Relaxed structures from a DFT study of Co substituting for Al at the Σ5 (310)[001] symmetric tilt grain boundary in CsCl-type NiAl

They can include metastable forms and reference structures, such as a clean host or a free molecule. Learned potentials proposed many of the starting structures, and made any amorphous part.

A slab (Al83CoNi84, net moment 3.8 μB), relaxed in r2SCAN with the first 24 atoms held:
168
Lattice="8.5913 0 0 0 9.056 0 0 0 38.56" pbc="T T F"
Al 1.433 8.987 15.665
Al 4.297 8.987 15.665
Al 7.16 8.987 15.665
Al 1.433 2.622 16.239
Al 4.297 2.622 16.239
Al 7.16 2.622 16.239
Ni 0.001 7.125 16.329
Ni 2.865 7.125 16.329
Ni 5.728 7.125 16.329
Ni 0.001 0.925 17.533
Ni 2.865 0.925 17.533
Ni 5.728 0.925 17.533
Al 1.433 5.325 17.505
Al 4.297 5.325 17.505
Al 7.16 5.325 17.505
Ni 0.001 7.131 18.692
Ni 2.865 7.131 18.692
Ni 5.728 7.131 18.692
Al 1.433 2.632 18.786
Al 4.297 2.632 18.786
Al 7.16 2.632 18.786
Al 1.433 8.985 19.389
Al 4.297 8.985 19.389
Al 7.16 8.985 19.389
Al 1.434 8.825 6.5
Al 4.298 8.825 6.5
Al 7.162 8.825 6.5
Ni 0.001 4.574 6.643
Ni 2.865 4.574 6.643
Ni 5.729 4.574 6.643
Al 1.434 2.724 7.249
Al 4.297 2.724 7.249
Al 7.161 2.724 7.249
Ni 0.002 7.135 7.399
Ni 2.866 7.136 7.4
Ni 5.73 7.135 7.399
Ni 0.002 0.877 8.125
Ni 2.866 0.877 8.125
Ni 5.729 0.877 8.125
Al 1.434 5.374 8.339
Al 4.298 5.374 8.339
Al 7.161 5.374 8.339
Ni 0.002 3.506 9.209
Ni 2.866 3.506 9.209
Ni 5.73 3.506 9.209
Al 1.434 8.079 9.167
Al 4.298 8.079 9.167
Al 7.162 8.079 9.167
Al 1.434 1.692 10.019
Al 4.298 1.692 10.019
Al 7.162 1.692 10.019
Ni 0.002 6.283 10.15
Ni 2.865 6.283 10.15
Ni 5.729 6.283 10.15
Al 1.434 4.436 10.986
Al 4.298 4.436 10.986
Al 7.161 4.436 10.986
Ni 0.002 8.957 10.995
Ni 2.866 8.957 10.995
Ni 5.729 8.957 10.995
Ni 0.002 2.598 11.845
Ni 2.866 2.598 11.845
Ni 5.73 2.598 11.845
Al 1.433 7.179 11.937
Al 4.297 7.179 11.937
Al 7.161 7.179 11.937
Al 1.433 0.805 12.777
Al 4.297 0.804 12.777
Al 7.161 0.804 12.777
Ni 0.002 5.354 12.795
Ni 2.865 5.354 12.795
Ni 5.729 5.354 12.796
Al 1.434 3.539 13.663
Al 4.297 3.539 13.663
Al 7.161 3.539 13.663
Ni 0.002 8.096 13.777
Ni 2.866 8.096 13.777
Ni 5.729 8.095 13.777
Ni 0.001 1.693 14.533
Ni 2.865 1.693 14.533
Ni 5.729 1.692 14.532
Al 1.433 6.258 14.605
Al 4.297 6.258 14.604
Al 7.161 6.258 14.605
Ni 0.001 4.485 15.504
Ni 2.865 4.485 15.504
Ni 5.729 4.486 15.504
Ni 0.001 4.506 19.498
Ni 2.866 4.506 19.499
Ni 5.729 4.506 19.501
Al 1.433 6.269 20.426
Al 4.297 6.27 20.427
Al 7.161 6.27 20.427
Ni 0.001 1.698 20.488
Ni 2.865 1.698 20.488
Ni 5.729 1.699 20.49
Al 1.433 3.562 21.346
Al 4.297 3.562 21.347
Al 7.161 3.562 21.346
Ni 0.002 8.091 21.273
Ni 2.865 8.091 21.273
Ni 5.729 8.091 21.274
Ni 0.002 5.37 22.233
Ni 2.866 5.37 22.233
Ni 5.73 5.371 22.236
Al 1.433 0.814 22.254
Al 4.297 0.813 22.255
Al 7.161 0.813 22.255
Al 1.434 7.18 23.128
Al 4.297 7.182 23.128
Al 7.163 7.181 23.128
Ni 0.002 2.643 23.151
Ni 2.866 2.642 23.151
Ni 5.73 2.642 23.152
Al 1.434 4.461 24.048
Al 4.296 4.463 24.047
Al 7.163 4.463 24.047
Ni 0.005 8.973 24.057
Ni 2.864 8.973 24.057
Ni 5.73 8.972 24.063
Al 1.435 1.743 24.949
Al 4.297 1.738 24.949
Al 7.164 1.738 24.949
Ni 0.005 6.267 24.958
Ni 2.865 6.267 24.958
Ni 5.73 6.27 24.955
Ni 5.73 3.551 25.839
Ni 0.003 3.555 25.853
Ni 2.867 3.555 25.852
Al 1.435 8.072 25.865
Al 4.291 8.074 25.864
Al 7.171 8.074 25.864
Ni 5.731 0.849 26.755
Ni 0.013 0.863 26.755
Ni 2.857 0.863 26.755
Al 1.435 5.346 26.792
Al 4.303 5.352 26.781
Al 7.158 5.352 26.781
Al 1.435 2.688 27.685
Al 4.306 2.664 27.661
Al 7.157 2.664 27.661
Ni 0.014 7.134 27.672
Ni 2.857 7.134 27.672
Ni 5.731 7.158 27.652
Al 1.435 8.975 28.525
Al 4.286 8.987 28.528
Al 7.176 8.987 28.528
Ni 2.909 4.464 28.623
Ni 8.553 4.463 28.623
Ni 5.731 4.468 28.655
Ni 0.01 1.733 29.425
Ni 2.861 1.733 29.425
Ni 5.731 1.722 29.414
Al 4.303 6.288 29.547
Al 7.159 6.288 29.547
Al 1.435 6.203 29.614
Ni 0.021 8.098 30.231
Ni 2.85 8.098 30.231
Ni 5.731 8.121 30.223
Al 4.287 3.533 30.413
Al 7.176 3.533 30.413
Co 1.435 3.551 30.39
Al 1.436 0.691 31.282
Al 4.295 0.677 31.292
Al 7.168 0.677 31.292
Ni 2.883 2.449 31.962
Ni 8.579 2.449 31.962
Ni 5.731 2.456 31.985
